Relaxed crystal structures

Ga3CrTe6 (R-3m), relaxed in r2SCAN+rVV10:
{"group": "R-3m", "cell": {"a": 4.072, "c": 59.419}, "sites": [["Ga", "3a", 0, 0, 0], ["Ga", "6c", 0, 0, 0.0981], ["Cr", "3b", 0, 0, 0.5], ["Te", "6c", 0, 0, 0.1423], ["Te", "6c", 0, 0, 0.3065], ["Te", "6c", 0, 0, 0.411]]}

Ga3CrTe6 (P-31m), relaxed in r2SCAN+rVV10:
{"group": "P-31m", "cell": {"a": 7.089, "c": 13.804}, "sites": [["Cr", "2d", "1/3", "2/3", 0.5], ["Ga", "6k", 0.3422, 0, 0.2171], ["Te", "6k", 0.3213, 0, 0.4013], ["Te", "6k", 0.6721, 0, 0.1275]]}

Ga3CrTe6 (P21/m), relaxed in r2SCAN+rVV10:
{"group": "P2_1/m", "cell": {"a": 11.112, "b": 4.1, "c": 13.805, "beta": 105.55}, "sites": [["Cr", "2e", 0.8344, 0.25, 0.9871], ["Te", "2e", 0.7395, 0.75, 0.0767], ["Te", "2e", 0.0769, 0.25, 0.1096], ["Te", "2e", 0.4106, 0.75, 0.1354], ["Ga", "2e", 0.7933, 0.75, 0.2698], ["Ga", "2e", 0.1327, 0.25, 0.3083], ["Te", "2e", 0.7003, 0.25, 0.3485], ["Te", "2e", 0.0276, 0.75, 0.3776], ["Te", "2e", 0.3613, 0.25, 0.4109], ["Ga", "2e", 0.4515, 0.25, 0.2587]]}

Ga3CrTe6 (P-1), relaxed in r2SCAN+rVV10:
{"group": "P-1", "cell": {"a": 7.459, "b": 12.253, "c": 7.84, "alpha": 58.57, "beta": 91.22, "gamma": 89.73}, "sites": [["Cr", "2i", -0.0076, 0.3308, 0.0033], ["Te", "2i", 0.1492, 0.5728, 0.774], ["Te", "2i", 0.1318, 0.2274, 0.7859], ["Te", "2i", 0.1357, 0.9175, 0.7771], ["Te", "2i", 0.6602, 0.4077, 0.7731], ["Te", "2i", 0.686, 0.7441, 0.7712], ["Te", "2i", 0.5934, 0.0916, 0.7241], ["Ga", "2i", 0.8172, 0.6278, 0.5977], ["Ga", "2i", 0.802, 0.2776, 0.6288], ["Ga", "2i", 0.8078, 0.9801, 0.6082]]}

Ga3CrTe6 (P21/m), relaxed in r2SCAN+rVV10:
{"group": "P2_1/m", "cell": {"a": 12.223, "b": 4.114, "c": 12.218, "beta": 108.92}, "sites": [["Cr", "2e", 0.1316, 0.25, 0.1297], ["Te", "2e", 0.9708, 0.75, 0.1131], ["Te", "2e", 0.2697, 0.75, 0.1036], ["Te", "2e", 0.1932, 0.25, 0.3685], ["Ga", "2e", 0.2627, 0.75, 0.506], ["Te", "2e", 0.4851, 0.75, 0.6221], ["Te", "2e", 0.1123, 0.75, 0.6199], ["Ga", "2e", 0.5102, 0.25, 0.7666], ["Ga", "2e", 0.179, 0.25, 0.7643], ["Te", "2e", 0.3872, 0.25, 0.9027]]}

Ga3CrTe6 (P21/m), relaxed in r2SCAN+rVV10:
{"group": "P2_1/m", "cell": {"a": 12.719, "b": 4.137, "c": 13.284, "beta": 119.82}, "sites": [["Cr", "2e", 0.1627, 0.75, 0.0703], ["Te", "2e", 0.0603, 0.25, 0.131], ["Te", "2e", 0.3786, 0.75, 0.2867], ["Te", "2e", 0.2397, 0.25, 0.9839], ["Ga", "2e", 0.4259, 0.25, 0.1922], ["Te", "2e", 0.6288, 0.25, 0.183], ["Ga", "2e", 0.7355, 0.75, 0.3271], ["Te", "2e", 0.9655, 0.75, 0.3732], ["Ga", "2e", 0.0656, 0.25, 0.3313], ["Te", "2e", 0.2891, 0.25, 0.492]]}

Ga3CrTe6 (C2/m), relaxed in r2SCAN+rVV10:
{"group": "C2/m", "cell": {"a": 7.084, "b": 12.272, "c": 14.044, "beta": 99.73}, "sites": [["Cr", "4g", 0, 0.3333, 0], ["Te", "4i", 0.7089, 0, 0.0986], ["Te", "8j", 0.1953, 0.1622, 0.0989], ["Ga", "4i", 0.7507, 0, 0.2827], ["Ga", "8j", 0.2669, 0.172, 0.283], ["Te", "4i", 0.1221, 0, 0.3651], ["Te", "8j", 0.1262, 0.3335, 0.376]]}

Ga3CrTe6 (Cm), relaxed in r2SCAN+rVV10:
{"group": "Cm", "cell": {"a": 15.394, "b": 4.097, "c": 11.128, "beta": 118.08}, "sites": [["Cr", "2a", 0, 0, 0], ["Te", "2a", 0.1335, 0.5, 0.1208], ["Te", "2a", 0.9082, 0, 0.162], ["Te", "2a", 0.8651, 0.5, 0.8582], ["Te", "2a", 0.0762, 0, 0.8093], ["Ga", "2a", 0.9571, 0.5, 0.7166], ["Ga", "2a", 0.2214, 0.5, 0.3818], ["Te", "2a", 0.3517, 0, 0.4458], ["Te", "2a", 0.1455, 0.5, 0.5408], ["Ga", "2a", 0.9777, 0.5, 0.3277]]}

Ga3CrTe6 (P-31m), relaxed in HSE06+D3:
{"group": "P-31m", "cell": {"a": 6.983, "c": 13.449}, "sites": [["Cr", "2d", "1/3", "2/3", 0.5], ["Ga", "6k", 0.3425, 0, 0.2129], ["Te", "6k", 0.3162, 0, 0.4001], ["Te", "6k", 0.6722, 0, 0.1205]]}

Ga3CrTe6 (P21/m), relaxed in HSE06+D3:
{"group": "P2_1/m", "cell": {"a": 10.956, "b": 4.058, "c": 13.403, "beta": 105.55}, "sites": [["Cr", "2e", 0.8338, 0.25, 0.986], ["Te", "2e", 0.7358, 0.75, 0.0752], ["Te", "2e", 0.0765, 0.25, 0.1115], ["Te", "2e", 0.4122, 0.75, 0.1365], ["Ga", "2e", 0.7926, 0.75, 0.2724], ["Ga", "2e", 0.134, 0.25, 0.3139], ["Te", "2e", 0.7012, 0.25, 0.3542], ["Te", "2e", 0.0271, 0.75, 0.3832], ["Te", "2e", 0.363, 0.25, 0.4194], ["Ga", "2e", 0.4514, 0.25, 0.2631]]}

Ga3CrTe6 (P2/c), relaxed in r2SCAN+rVV10:
{"group": "P2/c", "cell": {"a": 20.521, "b": 8.253, "c": 7.104, "beta": 96.67}, "sites": [["Ga", "4g", 0.1957, 0.1285, 0.1342], ["Ga", "4g", 0.3522, 0.3726, 0.0363], ["Ga", "4g", 0.3559, 0.1257, 0.5325], ["Cr", "2e", 0, 0.3866, 0.25], ["Cr", "2e", 0, 0.8625, 0.25], ["Te", "4g", 0.0676, 0.1258, 0.1076], ["Te", "4g", 0.071, 0.3751, 0.6071], ["Te", "4g", 0.2294, 0.1579, 0.5062], ["Te", "4g", 0.2288, 0.3856, 0.9654], ["Te", "4g", 0.4144, 0.1242, 0.8878], ["Te", "4g", 0.4141, 0.3778, 0.3899]]}
